Relaxed structures: amorphous Si14Te53Se33

A learned potential made each cell by melting and quenching, and DFT then relaxed it at 0 K.

A cell of the glass, with its volume free (33 Se, 14 Si and 53 Te atoms), relaxed in r2SCAN+rVV10:
100
Lattice="15.074 0 0 0 15.074 0 0 0 15.074" pbc="T T T"
Se 7.935 6.657 0
Se 0.184 12.317 0.147
Se 7.289 2.866 0.24
Te 1.575 4.039 0.341
Si 8.463 4.667 1.025
Te 11.967 8.57 0.985
Te 7.553 14.353 1.19
Te 5.269 12.888 1.286
Si 13.348 12.076 1.401
Te 14.905 5.822 1.532
Te 1.689 0.287 1.582
Te 4.196 1.383 1.639
Te 6.477 7.908 1.627
Te 2.495 9.492 1.992
Te 3.706 4.134 2.246
Se 13.43 10.071 2.477
Se 10.444 0.805 2.766
Se 13.434 13.868 2.84
Te 10.65 7.138 2.897
Se 10.079 12.036 3.005
Te 13.431 4.255 3.319
Se 8.615 4.715 3.27
Te 2.227 7.09 3.417
Te 8.452 8.688 3.506
Te 6.125 11.317 3.45
Se 2.031 13.772 3.533
Si 11.254 13.929 3.566
Te 7.992 0.332 3.757
Te 6.744 3.051 4.176
Te 0.261 2.51 4.462
Te 3.661 10.938 4.572
Te 4.8 7.68 4.689
Te 5.064 0.437 4.867
Te 2.495 4.043 5.153
Si 10.147 11.806 5.286
Se 14.579 11.285 5.425
Te 11.163 3.631 5.814
Te 5.537 5.224 5.846
Te 13.947 6.614 5.826
Te 1.972 15.035 5.798
Se 11.049 9.796 5.943
Se 11.184 13.751 5.861
Te 7.766 11.616 6.204
Te 8.484 6.273 6.899
Si 13.066 10.329 6.859
Se 14.734 14.753 7.033
Te 4.366 8.981 7.167
Si 12.228 5.409 7.258
Si 14.866 12.524 7.334
Te 6.207 0.306 7.41
Te 9.881 2.312 7.846
Te 1.497 4.084 7.926
Te 14.082 8.357 8.012
Se 10.718 6.933 8.123
Se 1.657 11.583 8.257
Te 7.776 4.131 8.412
Te 5.209 13.035 8.432
Se 12.964 11.919 8.512
Te 3.743 2.421 8.669
Te 8.515 10.725 8.74
Te 4.721 6.911 8.977
Se 13.282 4.506 9.097
Te 2.044 6.408 9.401
Te 2.71 13.525 9.575
Te 7.985 12.911 10.377
Te 8.137 1.281 10.713
Se 12.057 1.33 10.719
Te 11.183 9.771 10.681
Te 4.883 3.611 10.776
Se 4.938 10.302 10.819
Se 0.486 1.475 10.857
Te 11.835 5.74 10.886
Se 7.625 7.477 11.221
Se 1.715 9.108 11.262
Se 10.39 13.125 11.425
Si 10.256 0.293 11.7
Te 14.753 7.542 11.711
Se 14.027 13.231 11.703
Si 13.803 0.439 11.888
Se 8.843 3.521 11.855
Te 0.546 3.739 12.239
Si 6.083 8.855 12.223
Te 3.148 0.033 12.418
Te 9.781 8.113 12.475
Te 13.117 9.556 12.641
Si 5.151 11.487 12.784
Te 5.701 13.937 12.802
Te 13.076 4.246 12.98
Te 4.034 2.45 13.292
Se 4.532 7.567 13.344
Si 2.729 9.021 13.328
Se 6.999 10.412 13.63
Se 3.204 11.215 13.93
Se 10.017 0.614 13.968
Si 9.153 2.727 13.96
Si 13.728 13.418 13.957
Se 13.782 0.633 14.169
Se 11.815 12.397 14.786
Se 1.23 8.395 14.88
Se 10.479 4.247 15.049

A cell of the glass, with its volume free (33 Se, 14 Si and 53 Te atoms), relaxed in r2SCAN+rVV10:
100
Lattice="15.1317 0 0 0 15.1317 0 0 0 15.1317" pbc="T T T"
Te 0.138 0.203 0.269
Te 10.837 7.411 0.464
Te 3.234 7.409 0.618
Se 5.862 13.823 0.648
Se 13.478 4.044 0.945
Se 6.725 6.245 1.024
Se 3.676 1.767 1.195
Te 7.612 9.903 1.405
Te 11.274 11.645 1.418
Se 11.972 0.54 1.513
Se 14.794 7.473 1.725
Te 2.674 9.777 1.907
Te 8.768 5.037 1.999
Te 8.144 0.948 2.194
Si 12.936 2.392 2.431
Si 14.77 5.295 2.387
Se 1.754 4.402 2.522
Te 12.424 7.926 2.615
Te 8.758 12.076 2.706
Te 4.282 13.538 2.677
Te 5.222 6.738 3.041
Si 10.443 1.033 3.174
Te 7.492 3.18 3.644
Te 5.828 9.549 3.641
Se 14.658 1.494 3.664
Se 11.189 3.125 3.749
Te 13.713 12.794 3.896
Si 0.603 3.428 4.267
Se 14.178 5.068 4.605
Te 6.148 13.042 4.622
Te 1.256 13.15 4.889
Se 10.355 14.737 4.952
Se 11.097 10.148 5.137
Te 2.675 7.498 5.34
Te 8.385 6.467 5.599
Si 13.079 11.176 5.679
Te 7.586 9.047 5.816
Se 14.748 9.58 5.834
Se 1.937 2.792 5.988
Te 7.273 0.62 6.171
Te 3.52 10.046 6.203
Si 1.239 11.097 6.379
Se 5.16 1.946 6.519
Te 11.968 0.937 6.642
Te 3.94 13.336 6.66
Si 10.518 10.979 7.19
Te 12.514 7.153 7.346
Se 8.749 12.442 7.304
Te 11.383 4.705 7.387
Te 6.839 5.052 7.448
Te 14.782 14.946 7.383
Se 12.463 12.023 7.734
Te 0.7 4.051 7.851
Te 3.048 6.338 7.877
Te 8.746 2.359 8.053
Se 10.434 0.468 8.613
Se 0.837 11.584 8.594
Se 9.771 9.37 8.66
Te 4.124 1.464 8.848
Te 1.916 13.914 8.822
Te 14.007 2.005 8.856
Se 6.161 10.429 9.069
Si 8.333 11.1 9.125
Te 1.304 7.975 9.326
Te 14.166 6.408 9.5
Te 7.875 6.089 9.827
Te 5.237 12.718 9.765
Te 10.12 4.317 10.068
Te 13.508 9.43 10.478
Te 5.145 7.614 10.551
Se 7.682 0.266 10.935
Te 5.231 3.004 10.857
Te 3.682 5.275 11.135
Se 9.178 11.863 11.105
Te 0.715 2.892 11.618
Se 12.948 11.744 11.567
Se 1.643 11.511 11.933
Si 7.707 13.374 12.002
Te 13.242 3.703 12.224
Se 5.636 12.514 12.311
Te 9.044 7.612 12.496
Si 14.763 12.162 12.846
Te 12.725 8.106 12.868
Te 14.372 14.643 12.896
Si 8.413 0.934 13.031
Te 9.745 4.558 13.013
Te 14.547 6.087 12.983
Te 6.356 8.18 12.964
Se 3.394 0.072 13.218
Se 10.413 1.932 13.165
Se 1.943 8.189 13.512
Se 1.889 3.548 13.826
Si 1.711 10.414 13.92
Se 8.66 13.982 14.001
Te 6.636 2.388 14.139
Si 2.185 1.434 14.607
Te 10.254 10.072 14.573
Si 4.951 0.598 14.829
Se 14.864 11.081 14.864
Se 3.478 11.222 15.111

A cell of the glass, with its volume free (33 Se, 14 Si and 53 Te atoms), relaxed in r2SCAN+rVV10:
100
Lattice="15.1921 0 0 0 15.1921 0 0 0 15.1921" pbc="T T T"
Te 10.992 5.438 0.113
Si 14.024 9.552 0.101
Te 9.36 1.36 0.217
Te 2.641 0.896 0.261
Se 6.661 8.264 0.681
Si 1.484 8.7 0.673
Te 11.52 14.898 0.729
Se 14.732 7.469 0.755
Se 0.58 10.806 0.835
Se 12.103 10.551 0.885
Se 4.445 11.372 1.223
Te 0.652 14.466 1.2
Se 5.639 14.875 1.16
Se 1.932 4.896 1.365
Te 9.509 3.733 1.717
Si 6.237 10.138 1.907
Te 13.269 2.377 1.974
Se 7.823 11.789 1.975
Si 5.829 12.919 2.224
Se 2.895 8.474 2.484
Te 10.374 8.464 2.702
Si 6.809 7.413 2.798
Si 3.013 6.247 2.856
Te 5.402 5.341 3.101
Te 6.371 1.402 3.229
Te 8.887 0.288 3.294
Si 1.22 4.04 3.394
Se 8.807 6.585 3.539
Se 14.185 4.173 3.663
Te 2.557 1.902 3.772
Se 6.052 9.182 3.995
Se 14.47 8.847 4.233
Te 14.117 0.248 4.541
Se 5.178 13.045 4.454
Te 13.274 12.82 4.56
Se 1.992 5.68 4.827
Se 10.833 9.8 4.832
Te 11.02 2.838 5.424
Te 7.181 3.406 5.352
Se 11.903 6.347 5.629
Si 12.61 8.496 5.564
Se 8.851 14.638 5.71
Te 0.549 12.281 5.932
Te 7.218 12.445 5.909
Si 0.019 9.777 6.179
Te 2.488 2.658 6.486
Te 13.105 1.602 6.732
Te 2.311 8.911 6.843
Te 8.891 1.999 6.951
Se 7.263 9.77 7.09
Te 8.501 6.808 7.369
Se 13.431 9.305 7.545
Te 3.276 11.408 7.615
Te 2.196 0.278 7.818
Te 10.077 11.802 7.753
Te 4.808 14.635 7.926
Te 0.04 5 8.032
Te 12.497 5.41 8.079
Te 13.719 13.094 8.153
Te 5.833 7.108 8.256
Te 5.043 4.555 8.694
Te 9.098 4.661 8.93
Si 8.171 10.664 8.95
Te 11.18 13.597 9.589
Te 11.199 1.381 9.659
Te 0.755 7.045 9.709
Te 6.158 1.038 9.77
Se 6.957 12.343 9.869
Si 2.892 10.998 10.163
Se 8.739 9.058 10.477
Te 0.037 13.143 10.456
Se 0.761 10.502 10.579
Te 14.405 0.954 10.654
Se 4.456 9.368 10.662
Te 12.351 3.972 10.882
Te 6.413 4.076 11.15
Se 10.22 5.347 11.206
Si 5.578 11.246 11.338
Te 1.825 1.411 11.439
Se 3.791 12.675 11.489
Te 0.373 5.935 12.216
Se 6.85 6.355 12.23
Te 10.165 1.578 12.316
Te 6.105 0.311 12.459
Si 8.812 10.185 12.472
Te 8.637 14.466 12.58
Te 4.054 3.421 12.661
Se 10.516 11.725 12.692
Se 13.44 9.417 13.071
Te 2.892 6.438 13.186
Se 6.776 10.93 13.282
Te 13.017 0.042 13.382
Te 1.157 2.635 13.826
Se 9.676 8.583 13.881
Se 2.538 8.913 13.883
Si 11.436 10.047 13.927
Te 7.687 4.925 14.272
Se 14.786 13.536 14.262
Te 13.116 3.739 14.775
Te 5.167 4.189 15.188

A cell of the glass, with its volume free (33 Se, 14 Si and 53 Te atoms), relaxed in r2SCAN+rVV10:
100
Lattice="15.0256 0 0 0 15.0256 0 0 0 15.0256" pbc="T T T"
Se 7.847 4.522 0.002
Te 8.008 8.701 0.09
Te 13.413 10.485 0.282
Se 2.247 1.202 0.517
Te 8.24 11.492 0.475
Se 6.103 1.083 0.779
Te 11.743 13.42 1.005
Si 6.598 3.222 1.434
Te 9.368 14.919 1.41
Si 4.12 1.717 1.721
Se 11.324 3.873 1.799
Se 4.494 3.977 1.888
Si 9.152 4.645 1.895
Si 10.708 7.776 2.24
Si 5.075 9.684 2.273
Si 1.683 0.271 2.535
Se 1.069 13.093 2.533
Se 14.686 10.078 2.664
Se 5.556 7.503 2.786
Se 8.917 6.606 3.036
Se 12.681 6.945 3.034
Se 10.79 9.897 3.102
Te 6.605 11.472 3.176
Se 7.974 3.249 3.257
Se 3.02 9.848 3.266
Se 14.799 1.169 3.448
Se 1.754 6.32 3.367
Se 12.316 13.101 3.473
Se 3.669 0.558 3.64
Si 12.918 9.148 3.652
Si 3.518 7.681 3.812
Si 14.416 13.969 3.814
Te 11.294 1.181 4.544
Se 2.532 3.517 5.244
Te 10.815 3.69 5.554
Si 2.143 5.733 5.581
Se 8.045 1.07 5.849
Te 8.1 9.009 5.847
Te 5.537 10.721 5.775
Se 10.098 7.068 5.929
Te 13.591 4.677 6.016
Se 3.917 7.166 5.986
Te 1.726 12.054 6.046
Te 13.131 9.642 6.133
Se 14.504 13.35 6.059
Te 0.811 9.253 6.332
Te 8.817 13.597 6.361
Te 11.645 14.704 6.939
Te 5.965 13.076 7.046
Te 7.557 5.327 7.093
Se 0.628 6.225 7.156
Te 1.92 2.157 7.315
Te 6.399 1.441 7.766
Te 14.092 2.612 7.816
Te 9.781 10.864 7.758
Te 11.49 7.193 8.047
Te 11.022 2.722 8.412
Te 5.259 4.42 8.35
Te 7.421 7.795 8.413
Te 12.09 12.203 8.849
Te 2.295 12.501 8.919
Te 2.877 9.513 8.993
Te 7.402 10.867 9.487
Te 0.334 14.757 9.512
Te 4.586 6.824 9.632
Te 10.397 5.252 9.654
Te 8.036 0.76 9.946
Te 14.111 8.894 10.29
Se 2.507 5.289 10.366
Te 4.046 1.546 10.495
Se 11.953 1.614 10.817
Te 5.727 14.331 10.768
Se 14.106 4.757 11.132
Te 4.617 10.307 11.071
Te 7.811 6.756 11.28
Te 11.61 8.78 11.334
Te 12.688 13.028 11.46
Te 8.017 9.415 11.926
Te 3.139 12.63 11.855
Te 1.268 0.228 12.045
Si 12.569 3.327 12.115
Si 3.37 4.962 12.44
Te 0.783 8.145 12.393
Se 9.188 13.903 12.538
Te 5.074 3.123 12.558
Te 11.379 11.075 12.934
Se 10.805 4.536 13.023
Si 14.94 5.817 12.991
Se 4.8 6.528 13.336
Te 6.951 12.917 13.316
Te 0.57 11.282 13.822
Te 9.442 1.01 13.959
Se 1.671 4.66 13.966
Te 14.659 13.944 13.959
Se 13.417 2.469 14.084
Si 12.238 4.311 14.761
Te 4.751 9.986 14.808
Se 13.613 6.157 14.851
Te 3.092 7.746 14.852
Se 10.48 7.853 14.98

A cell of the glass, with its volume free (33 Se, 14 Si and 53 Te atoms), relaxed in r2SCAN+rVV10:
100
Lattice="15.2071 0 0 0 15.2071 0 0 0 15.2071" pbc="T T T"
Se 0.851 6.509 0.032
Si 6.644 0.946 0.137
Se 10.722 12.992 0.143
Si 11.333 2.958 0.255
Te 1.096 14.862 0.534
Se 6.176 3.105 0.742
Se 9.62 4.294 0.909
Si 2.763 7.433 0.967
Te 3.213 1.242 1.226
Se 5.183 14.771 1.224
Se 8.627 0.602 1.264
Te 3.56 11.237 1.297
Se 12.149 7.467 1.421
Si 8.184 2.767 1.838
Se 12.242 1.636 1.922
Se 2.013 9.312 2.045
Si 13.386 3.606 2.084
Si 0.985 5.541 2.104
Si 11.161 12.015 2.146
Se 0.436 3.332 2.346
Se 13.205 11.021 2.305
Se 3.219 5.724 2.489
Se 9.752 10.229 2.513
Si 11.805 9.276 2.755
Te 0.796 13.403 2.821
Si 13.012 6.733 3.404
Se 0.058 6.951 3.668
Te 6.709 11.583 3.675
Te 4.061 12.577 3.666
Te 10.851 13.825 3.84
Se 12.354 4.606 3.878
Te 8.627 6.294 4.068
Te 8.256 3.064 4.348
Te 14.665 15.172 4.533
Se 12.223 8.359 4.821
Te 7.614 0.251 4.907
Se 3.777 1.668 4.852
Te 6.057 5.503 5.16
Te 4.546 7.79 5.419
Se 2.213 10.347 5.675
Te 1.583 4.817 5.934
Te 11.692 12.189 5.858
Te 7.604 12.187 6.193
Te 4.731 14.954 6.198
Te 14.43 13.159 6.333
Te 11.433 1.236 6.449
Te 9.847 6.599 6.534
Te 3.926 3.575 6.613
Te 0.292 9.138 6.93
Te 8.944 0.491 7.348
Te 7.903 9.658 7.298
Te 2.171 14.133 7.42
Te 3.468 11.632 7.498
Te 14.662 2.262 7.946
Te 8.974 4.403 7.903
Te 5.362 8.738 7.887
Te 11.658 3.507 8.052
Te 0.61 4.969 8.498
Te 13.06 7.345 8.7
Te 1.892 7.727 8.684
Te 10.917 13.117 8.796
Te 13.106 11.415 9.035
Se 11.543 9.328 9.152
Te 5.544 5.374 9.386
Te 5.913 2.596 9.637
Te 3.307 1.784 10.012
Te 0.037 0.716 10.159
Se 11.044 1.36 10.228
Se 9.139 7.172 10.302
Te 2.277 10.655 10.385
Te 2.934 13.45 10.707
Te 14.818 7.678 10.87
Se 6.892 12.8 10.984
Te 3.452 5.731 11.151
Te 10.762 14.16 11.466
Se 11.757 4.783 11.772
Si 10.547 2.831 11.936
Se 8.444 3.742 12.008
Si 9.642 5.678 11.968
Si 8.684 8.483 12.116
Se 6.524 9.228 12.101
Se 14.365 1.84 12.269
Se 9.799 10.475 12.271
Te 13.163 12.537 12.288
Si 7.645 11.199 12.44
Te 3.141 1.885 12.822
Te 12.911 8.051 12.939
Te 0.985 3.519 12.99
Te 1.775 9.686 12.955
Si 6.154 13.624 12.994
Se 6.823 0.633 13.084
Te 3.702 13.263 13.353
Se 11.016 1.52 13.746
Te 4.525 5.501 13.667
Se 9.195 7.001 13.785
Te 14.388 10.232 13.82
Se 7.27 12.238 14.453
Te 13.057 13.826 14.731
Se 4.516 7.852 14.791
Se 13.019 4.49 15.199

A cell of the glass, with its volume free (33 Se, 14 Si and 53 Te atoms), relaxed in r2SCAN+rVV10:
100
Lattice="15.0465 0 0 0 15.0465 0 0 0 15.0465" pbc="T T T"
Te 1.752 5.286 0.432
Te 10.848 3.577 0.487
Se 3.491 14.427 0.469
Si 5.411 13.195 0.585
Te 9.605 8.958 1.241
Si 2.574 12.458 1.212
Se 13.371 13.47 1.213
Se 7.125 14.344 1.544
Se 4.545 11.333 1.605
Te 1.282 8.804 2.541
Te 13.372 9.097 2.47
Te 4.156 4.066 2.608
Te 14.319 5.041 2.598
Te 11.516 5.27 2.645
Te 7.253 8.306 2.668
Te 8.26 5.262 3.069
Se 3.911 8.084 3.211
Te 1.199 12.585 3.28
Te 14.757 2.477 3.542
Te 10.324 13.532 3.817
Te 10.549 1.587 3.851
Te 10.577 10.592 3.889
Se 8.32 2.707 3.988
Se 2.388 14.706 4.124
Te 3.159 6.03 4.446
Te 4.947 14.008 4.624
Te 7.923 10.328 4.672
Te 4.037 2.387 4.913
Se 0.587 8.321 4.956
Te 8.849 6.792 5.443
Te 8.123 13.397 5.506
Te 4.672 11.465 5.566
Te 5.912 6.253 5.685
Te 14.973 14.639 6.101
Se 13.942 5.317 6.206
Te 14.79 2.857 6.353
Te 1.162 10.431 6.357
Te 11.642 1.926 6.54
Se 9.955 4.9 6.83
Se 12 8.02 6.866
Te 2.52 3.527 6.963
Se 12.564 14.708 7.154
Te 8.555 0.559 7.404
Te 4.855 8.215 7.418
Se 13.939 10.903 7.438
Te 3.514 12.502 7.906
Te 5.961 0.793 8.246
Si 10.954 6.444 8.179
Se 10.024 11.03 8.329
Si 13.45 8.885 8.418
Te 1.506 0.472 8.51
Si 14.261 5.529 8.473
Te 6.204 4.556 8.633
Se 0.24 7.585 8.75
Se 0.468 3.909 9.315
Te 2.894 10.141 9.297
Si 5.174 6.702 9.432
Se 9.265 7.421 9.355
Se 12.286 5.334 9.636
Se 6.871 12.389 9.743
Si 10.326 9.381 9.883
Te 0.715 13.333 9.979
Te 9.711 2.272 10.088
Si 9.057 11.983 10.18
Se 3.253 5.845 10.303
Si 6.603 14.599 10.34
Se 12.513 9.135 10.485
Te 3.278 1.794 10.723
Se 10.307 13.744 10.888
Se 12.991 0.916 11.116
Se 6.333 7.777 11.098
Si 8.691 0.26 11.278
Te 6.279 3.604 11.283
Se 2.581 7.795 11.453
Se 8.78 4.044 11.702
Se 9.272 10.255 11.695
Te 3.897 11.023 11.768
Si 14.423 14.344 11.827
Te 4.607 14.75 11.899
Si 4.573 8.666 12.243
Te 13.906 3.035 12.302
Se 13.522 12.346 12.591
Te 0.063 6.163 13.289
Se 8.498 0.809 13.534
Te 2.466 3.096 13.639
Se 6.461 12.522 13.68
Se 0.57 14.971 13.686
Te 8.708 7.498 14.031
Te 12.549 6.644 14.083
Si 14.7 12.993 14.433
Te 4.875 5.73 14.583
Si 8.14 13.809 14.578
Te 4.883 2.533 14.745
Te 4.85 8.509 14.734
Se 1.25 11.356 14.74
Se 9.962 12.518 14.709
Te 13.26 2.358 14.947
Te 7.67 5.096 14.857
Te 12.644 9.324 14.902
Te 11.521 14.656 14.918
